Relaxed structures: AlSb/Al0.75Ga0.25Sb on AlSb(110)

Each layer is strained to the substrate's lattice, and an alloy is one quasirandom cell.

Bulk Al0.75Ga0.25Sb, strained in its (110) plane (12 Al, 4 Ga and 16 Sb atoms), relaxed in r2SCAN+rVV10:
32
Lattice="8.7186 0 0 0 12.33 0 0 0 8.6903" pbc="T T T"
Sb 2.182 4.622 1.086
Sb 6.537 4.626 1.084
Al 0.003 6.166 1.085
Al 4.356 6.165 1.085
Sb 2.18 10.775 1.079
Sb 6.539 10.783 1.086
Al 0.002 12.325 1.083
Al 4.358 12.323 1.083
Sb 0.002 1.543 3.26
Sb 4.358 1.535 3.268
Al 2.181 3.085 3.265
Al 6.538 3.085 3.264
Sb 0 7.703 3.269
Sb 4.36 7.7 3.267
Al 2.183 9.24 3.265
Al 6.536 9.242 3.266
Sb 2.18 4.64 5.432
Sb 6.539 4.643 5.433
Ga 0.003 6.169 5.435
Ga 4.357 6.169 5.434
Sb 2.186 10.789 5.438
Sb 6.532 10.797 5.431
Al 0.001 12.328 5.434
Ga 4.357 12.325 5.434
Sb 0 1.546 7.602
Sb 4.359 1.539 7.595
Al 2.181 3.085 7.599
Al 6.537 3.086 7.598
Sb 0.007 7.711 7.595
Sb 4.352 7.707 7.597
Ga 2.182 9.243 7.595
Al 6.536 9.245 7.596

A superlattice of the two layers (56 Al, 8 Ga and 64 Sb atoms), relaxed in r2SCAN:
128
Lattice="8.7186 0 0 0 12.33 0 0 0 34.8179" pbc="T T T"
Sb 2.181 4.623 1.094
Sb 6.538 4.627 1.091
Al 0.002 6.166 1.088
Al 4.357 6.166 1.09
Sb 2.18 10.781 1.081
Sb 6.539 10.787 1.09
Al 0.001 12.326 1.088
Al 4.358 12.325 1.085
Sb 0.001 1.539 3.269
Sb 4.359 1.539 3.266
Al 2.179 3.081 3.271
Al 6.539 3.081 3.269
Sb 0 7.706 3.268
Sb 4.359 7.707 3.269
Al 2.179 9.247 3.265
Al 6.539 9.247 3.27
Al 0 -0.001 5.449
Al 4.359 -0.001 5.447
Sb 2.18 4.623 5.449
Sb 6.539 4.623 5.448
Al 0 6.164 5.448
Al 4.359 6.164 5.448
Sb 2.18 10.788 5.446
Sb 6.539 10.788 5.449
Sb 0 1.541 7.628
Sb 4.359 1.541 7.627
Al 2.18 3.082 7.628
Al 6.539 3.082 7.628
Sb 0 7.706 7.627
Sb 4.359 7.706 7.627
Al 2.18 9.247 7.626
Al 6.539 9.247 7.628
Al 0 -0.001 9.807
Al 4.359 -0.001 9.807
Sb 2.18 4.624 9.807
Sb 6.539 4.624 9.807
Al 0 6.165 9.807
Al 4.359 6.165 9.807
Sb 2.18 10.788 9.806
Sb 6.539 10.788 9.807
Sb 0 1.541 11.985
Sb 4.359 1.541 11.986
Al 2.18 3.082 11.985
Al 6.539 3.082 11.985
Sb 0 7.706 11.986
Sb 4.359 7.706 11.986
Al 2.18 9.247 11.986
Al 6.539 9.247 11.986
Al 0 -0.001 14.164
Al 4.359 -0.001 14.166
Sb 2.18 4.623 14.164
Sb 6.539 4.622 14.165
Al 0 6.164 14.166
Al 4.359 6.164 14.165
Sb 2.18 10.788 14.165
Sb 6.539 10.788 14.165
Sb 0 1.54 16.343
Sb 4.359 1.54 16.346
Al 2.18 3.081 16.343
Al 6.539 3.081 16.344
Sb 0 7.705 16.345
Sb 4.359 7.706 16.344
Al 2.18 9.247 16.345
Al 6.539 9.247 16.344
Al 0 -0.001 18.522
Sb 2.181 4.622 18.52
Sb 6.538 4.622 18.521
Al 0.001 6.163 18.525
Al 4.359 6.163 18.522
Sb 2.18 10.785 18.526
Sb 6.539 10.786 18.524
Al 4.359 12.328 18.526
Sb 0.001 1.546 20.698
Sb 4.358 1.538 20.708
Al 2.182 3.085 20.701
Al 6.537 3.085 20.702
Sb 0 7.704 20.707
Sb 4.36 7.7 20.703
Al 2.183 9.241 20.707
Al 6.536 9.243 20.703
Al 0.001 0.001 22.872
Sb 2.18 4.639 22.869
Sb 6.539 4.642 22.871
Ga 0.002 6.169 22.873
Ga 4.357 6.169 22.872
Sb 2.186 10.792 22.878
Sb 6.532 10.799 22.868
Ga 4.357 12.327 22.873
Sb 0 1.547 25.041
Sb 4.359 1.54 25.035
Al 2.181 3.085 25.037
Al 6.537 3.085 25.037
Sb 0.006 7.711 25.035
Sb 4.353 7.708 25.036
Ga 2.182 9.243 25.035
Al 6.536 9.247 25.035
Sb 2.182 4.622 27.216
Sb 6.537 4.625 27.214
Al 0.003 6.165 27.215
Al 4.356 6.164 27.214
Sb 2.179 10.777 27.209
Sb 6.539 10.784 27.216
Al 0.002 12.326 27.213
Al 4.358 12.323 27.213
Sb 0.002 1.543 29.39
Sb 4.358 1.536 29.396
Al 2.181 3.084 29.394
Al 6.537 3.085 29.394
Sb 0 7.705 29.397
Sb 4.36 7.701 29.395
Al 2.183 9.241 29.395
Al 6.536 9.244 29.395
Al 0.001 0.001 31.565
Sb 2.18 4.639 31.563
Sb 6.539 4.642 31.564
Ga 0.002 6.17 31.564
Ga 4.357 6.169 31.565
Sb 2.186 10.792 31.567
Sb 6.533 10.799 31.561
Ga 4.357 12.327 31.564
Sb 0 1.548 33.735
Sb 4.359 1.541 33.725
Al 2.181 3.086 33.732
Al 6.537 3.086 33.73
Sb 0.006 7.712 33.726
Sb 4.353 7.708 33.729
Ga 2.182 9.243 33.724
Al 6.536 9.247 33.727
